Relaxed structures: P63mc KSnAs(10-10) on F-43m GaSb(110)

1 cell of KSnAs(10-10) on 2 of GaSb(110), with [1-210] along [1-10]; the film is strained by +4.9% and −3.7% in the plane and +0.1% along its normal. The learned potential PET-MAD placed the film on the substrate, for up to three pairs of terminations. DFT then relaxed up to 6 Å on each side of the interface, with the rest of the substrate held and the rest of the film rigid, and the same atoms of each slab alone.

The strained slab of P63mc KSnAs(10-10) alone (14 As, 14 K and 14 Sn atoms), relaxed in r2SCAN+rVV10:
42
Lattice="4.3202 0 0 0 12.2194 0 0 0 38.4" pbc="T T F"
K 2.142 0.838 7.628
Sn 4.3 3.737 7.569
As 2.141 5.343 7.947
K 4.301 7.676 8.808
As 4.304 11.131 8.972
Sn 2.144 10.14 10.265
Sn 2.149 3.988 10.363
K 4.311 1.269 11.326
As 4.31 5.352 11.503
K 2.151 7.51 12.656
As 2.152 11.43 12.652
Sn 4.311 10.164 13.821
Sn 4.312 4.053 13.898
K 2.154 1.399 15.065
As 2.151 5.318 15.066
K 4.311 7.51 16.227
As 4.312 11.43 16.223
Sn 2.151 10.164 17.392
Sn 2.152 4.053 17.469
K 4.314 1.399 18.636
As 4.312 5.318 18.638
K 2.151 7.51 19.798
As 2.152 11.43 19.794
Sn 4.312 4.053 21.04
Sn 4.311 10.164 20.963
K 2.154 1.399 22.207
As 2.151 5.318 22.209
K 4.311 7.51 23.369
As 4.312 11.43 23.365
Sn 2.151 10.164 24.534
Sn 2.152 4.053 24.611
K 4.314 1.399 25.778
As 4.312 5.318 25.78
As 2.156 11.431 26.926
K 2.155 7.396 27.069
Sn 0 10.12 28.075
Sn 4.3 4.05 28.172
As 2.14 5.073 29.433
K 2.131 1.638 29.683
As 4.285 11.471 30.484
K 4.298 7 30.767
Sn 2.123 9.877 30.763
